Relaxed surfaces of RuCo2Mg3 (P-3m1)

Miller indices refer to the conventional cell with roughly a = 4.3 Å, c = 5.4 Å. A slab's termination, or an adsorbate's site, needn't be the most stable one. Unless it was free, the lattice is the bulk crystal's, which may come from another functional.

A (11-22) slab (28 Co, 42 Mg and 14 Ru atoms), relaxed in PBEsol with the first 28 atoms held:
84
Lattice="7.4194 0 0 0 13.7795 0 0 0 25.8324" pbc="T T F"
Ru 3.71 2.895 11.239
Mg 0 6.34 11.239
Ru 3.71 9.785 11.239
Mg 0 13.23 11.239
Co 1.237 3.555 11.763
Co 1.237 10.445 11.763
Mg 4.946 0.299 11.912
Mg 4.946 7.188 11.912
Mg 6.183 4.16 12.243
Mg 6.183 11.049 12.243
Co 2.473 0.903 12.392
Co 2.473 7.793 12.392
Ru 0 1.563 12.916
Mg 3.71 5.008 12.916
Ru 0 8.453 12.916
Mg 3.71 11.898 12.916
Co 4.946 2.223 13.44
Co 4.946 9.113 13.44
Mg 1.237 5.857 13.59
Mg 1.237 12.747 13.59
Mg 2.473 2.828 13.92
Mg 2.473 9.718 13.92
Co 6.183 6.461 14.07
Co 6.183 13.351 14.07
Ru 3.71 0.232 14.594
Mg 0 3.677 14.594
Ru 3.71 7.121 14.594
Mg 0 10.566 14.594
Mg 2.072 0.351 6.754
Mg 2.072 7.241 6.754
Mg 1.656 3.691 7.151
Mg 1.656 10.581 7.151
Mg 6.138 5 7.278
Mg 6.138 11.89 7.278
Mg 6.808 1.322 8.163
Ru 3.57 5.579 8.224
Mg 6.808 8.212 8.163
Ru 3.57 12.469 8.224
Co 1.054 5.863 8.65
Co 1.054 12.753 8.65
Mg 4.009 1.371 8.966
Mg 4.009 8.261 8.966
Co 2.418 3.865 9.489
Co 4.904 3.884 9.458
Co 5.636 6.094 9.451
Co 2.418 10.755 9.489
Co 4.904 10.773 9.458
Co 5.636 12.984 9.451
Ru 7.338 4.039 9.634
Ru 7.338 10.928 9.634
Mg 1.345 1.619 10.126
Mg 1.345 8.508 10.126
Mg 2.769 5.986 10.598
Mg 2.769 12.876 10.598
Co 6.17 2.156 10.716
Co 6.17 9.046 10.716
Co 1.249 0.97 15.117
Co 1.249 7.86 15.117
Mg 4.65 4.031 15.235
Mg 4.65 10.92 15.235
Mg 6.075 1.508 15.706
Mg 6.075 8.398 15.706
Ru 0.082 5.978 16.198
Ru 0.082 12.867 16.198
Co 5.002 6.151 16.343
Co 5.002 13.041 16.343
Co 1.783 3.922 16.382
Co 2.515 6.133 16.374
Co 1.783 10.812 16.382
Co 2.515 13.022 16.374
Mg 3.41 1.755 16.867
Mg 3.41 8.645 16.867
Co 6.366 4.153 17.182
Co 6.366 11.043 17.182
Ru 3.849 4.437 17.609
Ru 3.849 11.327 17.609
Mg 0.611 1.805 17.67
Mg 0.611 8.695 17.67
Mg 1.282 5.016 18.555
Mg 1.282 11.906 18.555
Mg 5.763 6.325 18.681
Mg 5.763 13.215 18.681
Mg 5.347 2.776 19.078
Mg 5.347 9.665 19.078

A (10-10) slab (24 Co, 36 Mg and 12 Ru atoms, net moment 0.1 μB), relaxed in PBEsol with the first 32 atoms held:
72
Lattice="4.2836 0 0 0 21.5851 0 0 0 25.5491" pbc="T T F"
Co 2.142 0.843 10.92
Mg 2.142 3.782 10.92
Co 2.142 6.239 10.92
Mg 2.142 9.178 10.92
Co 2.142 11.635 10.92
Mg 2.142 14.574 10.92
Co 2.142 17.032 10.92
Mg 2.142 19.97 10.92
Ru 0 0 12.156
Mg 0 2.698 12.156
Ru 0 5.396 12.156
Mg 0 8.094 12.156
Ru 0 10.793 12.156
Mg 0 13.491 12.156
Ru 0 16.189 12.156
Mg 0 18.887 12.156
Mg 2.142 1.615 13.393
Co 2.142 4.553 13.393
Mg 2.142 7.011 13.393
Co 2.142 9.95 13.393
Mg 2.142 12.407 13.393
Co 2.142 15.346 13.393
Mg 2.142 17.803 13.393
Co 2.142 20.742 13.393
Co 0 0.843 14.629
Mg 0 3.782 14.629
Co 0 6.239 14.629
Mg 0 9.178 14.629
Co 0 11.635 14.629
Mg 0 14.574 14.629
Co 0 17.032 14.629
Mg 0 19.97 14.629
Mg 0 5.461 7.069
Mg 0 16.244 7.069
Mg 2.142 8.439 7.695
Co 0 10.553 7.675
Mg 2.142 19.222 7.677
Co 0 21.301 7.69
Mg 2.142 2.989 7.841
Mg 2.142 13.775 7.833
Ru 2.142 0.194 8.651
Ru 2.142 5.568 8.685
Ru 2.142 10.992 8.656
Ru 2.142 16.355 8.684
Mg 0 1.806 9.478
Mg 0 7.299 9.47
Mg 0 12.604 9.487
Mg 0 18.1 9.461
Co 0 4.732 9.656
Co 0 15.536 9.664
Co 0 10.048 9.835
Co 0 20.84 9.852
Ru 2.142 5.312 15.599
Ru 2.142 0.022 15.708
Ru 2.142 16.188 15.702
Ru 2.142 10.587 15.82
Mg 2.142 13.321 16.059
Mg 2.142 7.868 16.247
Mg 2.142 18.912 16.234
Mg 2.142 2.644 16.355
Co 0 0.708 16.825
Co 0 5.139 16.856
Co 0 9.693 16.979
Co 0 14.634 17.126
Mg 0 17.054 17.338
Mg 0 12.075 17.479
Co 2.142 15.208 17.795
Co 2.142 5.036 17.86
Mg 2.142 0.374 18.346
Mg 0 7.24 18.265
Mg 0 3.054 18.403
Mg 2.142 9.803 18.433

A (0001) slab (8 Co, 12 Mg and 4 Ru atoms), relaxed in PBEsol with the first 10 atoms held:
24
Lattice="4.2836 0 0 0 7.4194 0 0 0 25.2125" pbc="T T F"
Co 2.142 1.237 10.751
Co 0 4.946 10.751
Mg 0 2.473 11.523
Mg 2.142 6.183 11.523
Mg 0 0 12.606
Mg 2.142 3.71 12.606
Mg 2.142 1.237 13.69
Mg 0 4.946 13.69
Co 0 2.473 14.461
Co 2.142 6.183 14.461
Mg 0 7.276 7.296
Mg 2.142 1.615 8.149
Mg 0 4.548 8.226
Co 2.142 6.213 9.042
Co 0 2.242 9.243
Ru 2.142 3.73 9.908
Ru 0 7.349 9.896
Ru 2.142 3.781 15.317
Ru 0 7.399 15.304
Co 2.142 1.468 15.969
Co 0 4.917 16.171
Mg 2.142 6.581 16.986
Mg 0 2.095 17.063
Mg 2.142 3.853 17.917

A (10-11) slab (32 Co, 48 Mg and 16 Ru atoms, net moment 3.1 μB), relaxed in PBEsol with the first 36 atoms held:
96
Lattice="8.5672 0 0 0 13.0968 0 0 0 26.648" pbc="T T F"
Co 0 3.74 11.254
Co 4.284 3.74 11.254
Co 2.142 10.289 11.254
Co 6.425 10.289 11.254
Ru 2.142 2.345 11.796
Ru 6.425 2.345 11.796
Ru 0 8.894 11.796
Ru 4.284 8.894 11.796
Co 0 0.95 12.337
Co 4.284 0.95 12.337
Co 2.142 7.499 12.337
Co 6.425 7.499 12.337
Mg 0 6.162 12.919
Mg 4.284 6.162 12.919
Mg 2.142 12.711 12.919
Mg 6.425 12.711 12.919
Mg 2.142 4.569 13.324
Mg 6.425 4.569 13.324
Mg 0 11.117 13.324
Mg 4.284 11.117 13.324
Mg 0 2.975 13.729
Mg 4.284 2.975 13.729
Mg 2.142 9.524 13.729
Mg 6.425 9.524 13.729
Co 2.142 1.639 14.311
Co 6.425 1.639 14.311
Co 0 8.187 14.311
Co 4.284 8.187 14.311
Ru 0 0.244 14.853
Ru 4.284 0.244 14.853
Ru 2.142 6.792 14.853
Ru 6.425 6.792 14.853
Co 0 5.397 15.394
Co 4.284 5.397 15.394
Co 2.142 11.945 15.394
Co 6.425 11.945 15.394
Mg 0.021 6.266 6.92
Mg 1.566 9.137 7.138
Mg 6.987 9.13 7.139
Mg 6.704 12.957 7.141
Mg 7.154 3.144 7.159
Mg 1.81 12.935 7.2
Mg 4.306 6.923 7.488
Mg 4.223 2.039 8.038
Co 8.555 11.225 8.004
Co 2.138 5.427 8.337
Co 6.479 5.417 8.305
Co 4.273 9.884 8.264
Co 4.243 12.236 8.282
Ru 2.184 10.957 8.94
Ru 6.338 10.969 8.917
Ru 0.032 4.475 8.997
Ru 4.305 4.57 8.959
Co 2.231 3.29 9.574
Co 6.33 3.297 9.63
Co 8.511 9.617 9.605
Mg 0.008 1.773 9.659
Mg 2.65 8.238 9.731
Mg 5.913 8.25 9.73
Mg 0.004 6.965 9.864
Mg 2.686 0.452 10.043
Mg 5.86 0.47 10.015
Mg 4.283 11.336 10.617
Mg 8.555 11.972 10.568
Mg 2.361 5.486 10.766
Mg 6.212 5.507 10.762
Mg 4.497 10.179 15.886
Mg 8.348 10.2 15.882
Mg 6.426 4.35 16.031
Mg 2.154 3.713 16.08
Mg 4.849 2.119 16.633
Mg 8.023 2.137 16.605
Mg 2.138 8.721 16.784
Mg 4.796 7.435 16.918
Mg 8.059 7.448 16.917
Mg 2.134 0.816 16.989
Co 2.198 6.069 17.043
Co 4.379 12.389 17.018
Co 8.478 12.395 17.074
Ru 4.371 4.717 17.731
Ru 8.525 4.728 17.708
Ru 6.404 11.116 17.689
Ru 2.109 11.21 17.651
Co 0.003 10.259 18.311
Co 4.23 10.269 18.343
Co 6.466 3.45 18.366
Co 6.436 5.801 18.384
Mg 6.486 0.55 18.61
Co 2.154 4.461 18.645
Mg 6.403 8.763 19.16
Mg 0.331 2.751 19.448
Mg 4.005 2.729 19.507
Mg 0.575 6.549 19.51
Mg 3.722 6.556 19.509
Mg 3.555 12.542 19.489
Mg 2.121 9.419 19.728

A (0001) slab (12 Co, 18 Mg and 6 Ru atoms, net moment 0.7 μB), relaxed in PBEsol with the first 15 atoms held:
36
Lattice="7.4194 0 0 3.7097 6.4254 0 0 0 25.2125" pbc="T T F"
Co 4.946 0 10.751
Co 1.237 2.142 10.751
Co 4.946 4.284 10.751
Mg 2.473 0 11.523
Mg 6.183 2.142 11.523
Mg 2.473 4.284 11.523
Mg 0 0 12.606
Mg 3.71 2.142 12.606
Mg 7.419 4.284 12.606
Mg 4.946 0 13.69
Mg 1.237 2.142 13.69
Mg 4.946 4.284 13.69
Co 2.473 0 14.461
Co 6.183 2.142 14.461
Co 2.473 4.284 14.461
Mg 0 0 7.297
Mg 3.71 2.142 7.297
Mg 8.353 2.666 8.24
Mg 5.551 4.284 8.24
Mg 8.353 5.901 8.24
Co 2.223 0.434 9.042
Co 5.932 1.708 9.042
Co 2.974 4.284 9.042
Ru 0 0 9.904
Ru 3.71 2.142 9.904
Ru 7.419 4.284 10.116
Ru 0 0 15.344
Ru 3.71 2.142 15.344
Ru 7.419 4.284 15.253
Co 8.542 2.339 16.057
Co 5.174 4.284 16.057
Co 8.542 6.228 16.057
Mg 2.302 0.296 17.009
Mg 6.012 1.846 17.009
Mg 2.815 4.284 17.009
Mg 7.419 4.284 17.844

A (0001) slab (16 Co, 24 Mg and 8 Ru atoms), relaxed in PBEsol with the first 20 atoms held:
48
Lattice="8.5672 0 0 4.2836 7.4194 0 0 0 25.2125" pbc="T T F"
Co 4.284 2.473 10.751
Co 8.567 2.473 10.751
Co 6.425 6.183 10.751
Co 10.709 6.183 10.751
Mg 2.142 1.237 11.523
Mg 6.425 1.237 11.523
Mg 4.284 4.946 11.523
Mg 8.567 4.946 11.523
Mg 0 0 12.606
Mg 4.284 0 12.606
Mg 2.142 3.71 12.606
Mg 6.425 3.71 12.606
Mg 4.284 2.473 13.69
Mg 8.567 2.473 13.69
Mg 6.425 6.183 13.69
Mg 10.709 6.183 13.69
Co 2.142 1.237 14.461
Co 6.425 1.237 14.461
Co 4.284 4.946 14.461
Co 8.567 4.946 14.461
Mg 8.568 0.782 7.419
Mg 7.093 3.341 7.421
Mg 10.043 3.341 7.42
Mg 4.284 2.246 8.242
Mg 6.619 6.314 8.239
Mg 10.516 6.314 8.239
Co 4.284 4.953 9.113
Co 1.979 1.343 9.164
Co 6.589 1.343 9.164
Co 8.568 4.796 9.161
Ru 4.284 0.001 9.937
Ru 2.201 3.752 9.893
Ru 6.367 3.752 9.893
Ru 4.284 7.352 9.893
Ru -0.001 0 15.275
Ru 4.283 0.068 15.32
Ru 2.201 3.668 15.319
Ru 6.366 3.668 15.319
Co 6.588 6.078 16.048
Co 10.546 6.078 16.048
Co 4.283 2.468 16.099
Co 8.567 2.626 16.051
Mg 1.948 1.107 16.973
Mg 6.618 1.107 16.973
Mg 4.283 5.175 16.97
Mg 7.091 4.08 17.792
Mg 10.04 4.081 17.791
Mg 8.566 6.641 17.793
